Relaxed surfaces of Tl2SnHgTe4 (I-42m)

Miller indices refer to the conventional cell with roughly a = 8.4 Å, c = 7.3 Å. A slab's termination, or an adsorbate's site, needn't be the most stable one. Unless it was free, the lattice is the bulk crystal's, which may come from another functional.

A (110) slab (3 Hg, 3 Sn, 12 Te and 6 Tl atoms), relaxed in r2SCAN+rVV10:
24
Lattice="7.0066 0 0 -3.2838 6.1894 0 0 0 32.4126" pbc="T T F"
Tl 4.476 1.423 7.596
Te 0.993 1.693 7.986
Hg 0.056 0.013 10.104
Sn 1.821 3.114 10.202
Te 4.59 3.438 10.155
Te 0.918 5.741 10.268
Te 0.957 1.594 12.366
Tl 4.421 1.558 13.219
Tl -0.728 4.62 13.203
Te 2.808 4.719 14.021
Sn 6.986 0.007 16.206
Te 2.743 0.345 16.206
Te -0.98 2.622 16.206
Hg 1.866 3.09 16.206
Te 2.808 4.719 18.391
Tl 4.421 1.558 19.194
Tl -0.728 4.62 19.209
Te 0.957 1.594 20.047
Te 0.918 5.741 22.145
Sn 1.821 3.114 22.211
Hg 0.056 0.013 22.309
Te 4.59 3.438 22.257
Te 0.993 1.693 24.426
Tl 4.476 1.423 24.816

A (110) slab (6 Hg, 6 Sn, 24 Te and 12 Tl atoms), relaxed in r2SCAN+rVV10 with the first 24 atoms held:
48
Lattice="7.2227 0 0 0 12.0084 0 0 0 31.5944" pbc="T T F"
Te 1.882 0 12.386
Te 5.494 6.004 12.386
Tl 0 3.002 13.204
Tl 3.611 3.002 13.204
Tl 0 9.006 13.204
Tl 3.611 9.006 13.204
Te 5.494 0 14.022
Te 1.882 6.004 14.022
Sn 0 0 16.206
Hg 3.611 0 16.206
Te 1.729 2.184 16.206
Te 5.341 3.82 16.206
Hg 0 6.004 16.206
Sn 3.611 6.004 16.206
Te 5.341 8.188 16.206
Te 1.729 9.825 16.206
Te 5.494 0 18.39
Te 1.882 6.004 18.39
Tl 0 3.002 19.208
Tl 3.611 3.002 19.208
Tl 0 9.006 19.208
Tl 3.611 9.006 19.208
Te 1.882 0 20.027
Te 5.494 6.004 20.027
Tl 3.822 3.148 7.55
Tl 0.208 2.856 7.551
Tl 3.814 8.86 7.557
Tl 0.205 9.151 7.556
Te 2.028 0 7.839
Te 5.637 6.006 7.837
Hg 0.157 0.003 10.13
Te 5.548 2.248 10.119
Te 1.938 3.756 10.115
Hg 3.768 6.003 10.129
Te 1.936 8.251 10.125
Te 5.548 9.763 10.121
Sn 3.703 0.001 10.182
Sn 0.091 6.002 10.18
Hg 3.418 5.931 21.885
Te 1.754 3.578 21.978
Sn 3.501 0.128 22.239
Sn 7.168 5.625 22.231
Te 5.197 9.883 22.184
Te 5.64 2.086 22.319
Te 1.539 7.838 22.708
Hg 0.101 11.211 23.109
Te 5.277 4.316 23.943
Te 2.11 0.122 24.592

A (100) slab (3 Hg, 3 Sn, 12 Te and 6 Tl atoms), relaxed in r2SCAN+rVV10:
24
Lattice="7.2227 0 0 0 8.4912 0 0 0 25.9797" pbc="T T F"
Te 1.673 1.582 7.198
Te 5.55 6.909 7.198
Hg 3.611 0 8.49
Sn 0 0 8.717
Tl 3.611 4.246 8.867
Tl 0 4.246 8.98
Te 5.463 1.519 10.267
Te 1.759 6.972 10.267
Te 1.889 2.703 11.436
Te 5.334 5.788 11.436
Tl 0 0 12.99
Tl 3.611 0 12.99
Hg 0 4.246 12.99
Sn 3.611 4.246 12.99
Te 5.334 2.703 14.543
Te 1.889 5.788 14.543
Te 1.759 1.519 15.712
Te 5.463 6.972 15.712
Tl 0 4.246 17
Tl 3.611 4.246 17.112
Sn 0 0 17.262
Hg 3.611 0 17.49
Te 5.55 1.582 18.781
Te 1.673 6.909 18.781

A (310) slab (4 Hg, 4 Sn, 16 Te and 8 Tl atoms), relaxed in r2SCAN+rVV10 with the first 12 atoms held:
32
Lattice="7.2227 0 0 -3.6114 13.4258 0 0 0 26.3621" pbc="T T F"
Te -1.882 7.079 11.107
Hg 0 0 11.838
Sn 3.611 0 11.838
Te 1.729 6.347 12.57
Te 1.882 1.953 12.815
Tl 0 9.398 13.181
Tl 3.611 9.398 13.181
Te 5.494 3.417 13.547
Te 1.729 12.449 13.792
Sn 0 5.37 14.524
Hg 3.611 5.37 14.524
Te -1.882 11.717 15.255
Te -1.954 8.912 7.15
Tl -0.167 11.535 7.999
Te 1.953 5.955 8.103
Tl 3.443 11.968 8.266
Hg -0.089 7.649 8.923
Sn 3.578 7.937 9.115
Te 5.291 0.923 9.813
Te 1.817 9.88 10.052
Tl 0.001 4.088 10.71
Tl 3.622 4.147 10.779
Te -1.718 11.449 10.824
Te -1.747 7.315 15.42
Tl 0.07 1.229 15.75
Tl 3.677 0.954 15.962
Te 1.887 8.831 16.104
Te 1.726 4.311 16.372
Sn 3.61 10.727 17.2
Hg 0.06 10.506 17.541
Te 1.89 12.693 18.129
Te -2.001 9.785 19.169

A (321) slab (5 Hg, 5 Sn, 20 Te and 10 Tl atoms), relaxed in r2SCAN+rVV10 with the first 16 atoms held:
40
Lattice="7.0066 0 0 2.3003 16.5976 0 0 0 25.189" pbc="T T F"
Te 8.347 15.503 10.81
Tl 4.434 6.873 10.939
Sn 5.584 15.171 10.939
Te 6.115 3.753 11.272
Te 7.977 7.23 11.678
Tl 2.573 3.988 12.058
Hg 3.723 12.286 12.058
Te 7.888 11.832 12.235
Te 4.624 9.733 13.049
Tl 0.711 1.102 13.178
Sn 1.861 9.401 13.178
Te 4.693 14.58 13.511
Te 4.254 1.459 13.917
Hg 7.007 6.516 14.297
Tl 8.157 14.815 14.297
Te 4.165 6.062 14.474
Te 6.086 2.193 7.186
Te 6.054 6.735 7.788
Tl 2.886 16.003 7.816
Hg 1.796 7.357 8.266
Te 2.79 4.69 8.559
Sn 7.066 4.317 8.681
Tl 8.491 12.418 8.898
Te 3.092 9.606 8.972
Te 4.752 12.961 9.477
Hg 5.13 1.518 9.743
Tl 6.42 9.611 9.696
Te 2.306 0.999 10.014
Te 0.929 3.971 15.223
Tl 6.341 11.935 15.295
Sn 5.182 3.608 15.411
Te 8.035 8.84 15.771
Tl 4.414 9.039 16.272
Te 2.796 12.154 16.364
Te 0.497 0.327 16.741
Hg 3.321 0.914 16.697
Sn 4.026 14.506 16.698
Tl 2.498 5.779 17.385
Te 6.601 14.865 17.448
Te 4.421 3.15 18.005
